Relaxed crystal structures

KLuZn2Ge2 (P-3m1), relaxed in r2SCAN:
{"group": "P-3m1", "cell": {"a": 4.219, "c": 8.976}, "sites": [["Lu", "1a", 0, 0, 0], ["K", "1b", 0, 0, 0.5], ["Ge", "2d", "1/3", "2/3", 0.2008], ["Zn", "2d", "1/3", "2/3", 0.7963]]}

BaLuZn2Ge2 (P-3m1), relaxed in r2SCAN:
{"group": "P-3m1", "cell": {"a": 4.23, "c": 8.89}, "sites": [["Lu", "1a", 0, 0, 0], ["Ba", "1b", 0, 0, 0.5], ["Ge", "2d", "1/3", "2/3", 0.2135], ["Zn", "2d", "1/3", "2/3", 0.7944]]}

KLu2Zn3Ge3 (P-6m2), relaxed in r2SCAN:
{"group": "P-6m2", "cell": {"a": 4.202, "c": 12.753}, "sites": [["K", "1b", 0, 0, 0.5], ["Lu", "2g", 0, 0, 0.1498], ["Zn", "1c", "1/3", "2/3", 0], ["Ge", "1e", "2/3", "1/3", 0], ["Ge", "2h", "1/3", "2/3", 0.2876], ["Zn", "2i", "2/3", "1/3", 0.2901]]}

K2LuZn3Ge3 (P3m1), relaxed in r2SCAN:
{"group": "P3m1", "cell": {"a": 4.219, "c": 14.379}, "sites": [["Lu", "1a", 0, 0, 0], ["K", "1a", 0, 0, 0.3169], ["K", "1a", 0, 0, 0.6821], ["Ge", "1b", "1/3", "2/3", 0.1244], ["Zn", "1c", "2/3", "1/3", 0.1294], ["Zn", "1b", "1/3", "2/3", 0.4994], ["Ge", "1c", "2/3", "1/3", 0.4989], ["Zn", "1b", "1/3", "2/3", 0.8709], ["Ge", "1c", "2/3", "1/3", 0.8752]]}

K2LuZn3Ge3 (P3m1), relaxed in PBEsol:
{"group": "P3m1", "cell": {"a": 4.209, "c": 14.152}, "sites": [["Lu", "1a", 0, 0, 0], ["K", "1a", 0, 0, 0.3158], ["K", "1a", 0, 0, 0.6834], ["Ge", "1b", "1/3", "2/3", 0.1223], ["Zn", "1c", "2/3", "1/3", 0.1268], ["Zn", "1b", "1/3", "2/3", 0.4994], ["Ge", "1c", "2/3", "1/3", 0.499], ["Zn", "1b", "1/3", "2/3", 0.8738], ["Ge", "1c", "2/3", "1/3", 0.877]]}

Na2LuZn3Ge3 (P3m1), relaxed in r2SCAN:
{"group": "P3m1", "cell": {"a": 4.266, "c": 11.302}, "sites": [["Lu", "1a", 0, 0, 0], ["Na", "1a", 0, 0, 0.319], ["Na", "1a", 0, 0, 0.6494], ["Ge", "1b", "1/3", "2/3", 0.133], ["Zn", "1c", "2/3", "1/3", 0.193], ["Zn", "1b", "1/3", "2/3", 0.4697], ["Ge", "1c", "2/3", "1/3", 0.4531], ["Zn", "1b", "1/3", "2/3", 0.854], ["Ge", "1c", "2/3", "1/3", 0.836]]}

KLuZn2Ge2 (P-6m2), relaxed in r2SCAN:
{"group": "P-6m2", "cell": {"a": 4.165, "c": 9.319}, "sites": [["Lu", "1a", 0, 0, 0], ["K", "1b", 0, 0, 0.5], ["Ge", "2h", "1/3", "2/3", 0.2107], ["Zn", "2i", "2/3", "1/3", 0.2027]]}

KLu2Zn4Ge2 (P-3m1), relaxed in r2SCAN:
{"group": "P-3m1", "cell": {"a": 4.33, "c": 11.883}, "sites": [["K", "1b", 0, 0, 0.5], ["Lu", "2c", 0, 0, 0.1417], ["Zn", "2d", "1/3", "2/3", 0], ["Ge", "2d", "1/3", "2/3", 0.2786], ["Zn", "2d", "1/3", "2/3", 0.7275]]}

K3Lu2Zn5Ge5 (P-6m2), relaxed in r2SCAN:
{"group": "P-6m2", "cell": {"a": 4.218, "c": 23.357}, "sites": [["Zn", "1c", "1/3", "2/3", 0], ["Ge", "1e", "2/3", "1/3", 0], ["K", "2g", 0, 0, 0.1114], ["Zn", "2i", "2/3", "1/3", 0.2268], ["Ge", "2h", "1/3", "2/3", 0.2307], ["Lu", "2g", 0, 0, 0.3064], ["Ge", "2i", "2/3", "1/3", 0.3842], ["Zn", "2h", "1/3", "2/3", 0.3854], ["K", "1b", 0, 0, 0.5]]}

K2Lu3Zn5Ge5 (P3m1), relaxed in r2SCAN:
{"group": "P3m1", "cell": {"a": 4.209, "c": 21.726}, "sites": [["Lu", "1a", 0, 0, 0], ["Ge", "1b", "1/3", "2/3", 0.084], ["Zn", "1c", "2/3", "1/3", 0.0839], ["K", "1a", 0, 0, 0.2062], ["Zn", "1b", "1/3", "2/3", 0.3301], ["Ge", "1c", "2/3", "1/3", 0.331], ["Lu", "1a", 0, 0, 0.4118], ["Ge", "1b", "1/3", "2/3", 0.499], ["Zn", "1c", "2/3", "1/3", 0.5003], ["Lu", "1a", 0, 0, 0.5871], ["Ge", "1c", "2/3", "1/3", 0.6675], ["Zn", "1b", "1/3", "2/3", 0.669], ["K", "1a", 0, 0, 0.7932], ["Zn", "1b", "1/3", "2/3", 0.9157], ["Ge", "1c", "2/3", "1/3", 0.9163]]}

Cs2Lu3Zn5Ge5 (P3m1), relaxed in r2SCAN:
{"group": "P3m1", "cell": {"a": 4.228, "c": 23.112}, "sites": [["Lu", "1a", 0, 0, 0], ["Ge", "1b", "1/3", "2/3", 0.079], ["Zn", "1c", "2/3", "1/3", 0.0778], ["Cs", "1a", 0, 0, 0.2094], ["Zn", "1b", "1/3", "2/3", 0.3428], ["Ge", "1c", "2/3", "1/3", 0.3437], ["Lu", "1a", 0, 0, 0.4187], ["Ge", "1b", "1/3", "2/3", 0.5], ["Zn", "1c", "2/3", "1/3", 0.5005], ["Lu", "1a", 0, 0, 0.5814], ["Ge", "1c", "2/3", "1/3", 0.6567], ["Zn", "1b", "1/3", "2/3", 0.6567], ["Cs", "1a", 0, 0, 0.7907], ["Zn", "1b", "1/3", "2/3", 0.9227], ["Ge", "1c", "2/3", "1/3", 0.9205]]}

K2Lu3Zn6Ge4 (P-3m1), relaxed in r2SCAN:
{"group": "P-3m1", "cell": {"a": 4.287, "c": 20.818}, "sites": [["Lu", "1a", 0, 0, 0], ["Ge", "2d", "1/3", "2/3", 0.086], ["Zn", "2d", "2/3", "1/3", 0.084], ["K", "2c", 0, 0, 0.2109], ["Zn", "2d", "1/3", "2/3", 0.3422], ["Ge", "2d", "2/3", "1/3", 0.34], ["Lu", "2c", 0, 0, 0.4184], ["Zn", "2d", "1/3", "2/3", 0.5001]]}

K2Lu3Zn6Ge4 (P-3m1), relaxed in PBEsol:
{"group": "P-3m1", "cell": {"a": 4.279, "c": 20.445}, "sites": [["Lu", "1a", 0, 0, 0], ["Ge", "2d", "1/3", "2/3", 0.0855], ["Zn", "2d", "2/3", "1/3", 0.0812], ["K", "2c", 0, 0, 0.21], ["Zn", "2d", "1/3", "2/3", 0.3416], ["Ge", "2d", "2/3", "1/3", 0.3413], ["Lu", "2c", 0, 0, 0.4181], ["Zn", "2d", "1/3", "2/3", 0.5013]]}

K2Lu3Zn6Ge4 (P3m1), relaxed in r2SCAN:
{"group": "P3m1", "cell": {"a": 4.223, "c": 21.617}, "sites": [["Lu", "1a", 0, 0, 0], ["Ge", "1b", "1/3", "2/3", 0.0826], ["Zn", "1c", "2/3", "1/3", 0.0849], ["K", "1a", 0, 0, 0.209], ["Zn", "1b", "1/3", "2/3", 0.333], ["Ge", "1c", "2/3", "1/3", 0.3293], ["Lu", "1a", 0, 0, 0.414], ["Ge", "1b", "1/3", "2/3", 0.4924], ["Zn", "1c", "2/3", "1/3", 0.5196], ["Lu", "1a", 0, 0, 0.5912], ["Zn", "1c", "2/3", "1/3", 0.6639], ["Zn", "1b", "1/3", "2/3", 0.6703], ["K", "1a", 0, 0, 0.7923], ["Zn", "1b", "1/3", "2/3", 0.9156], ["Ge", "1c", "2/3", "1/3", 0.9156]]}
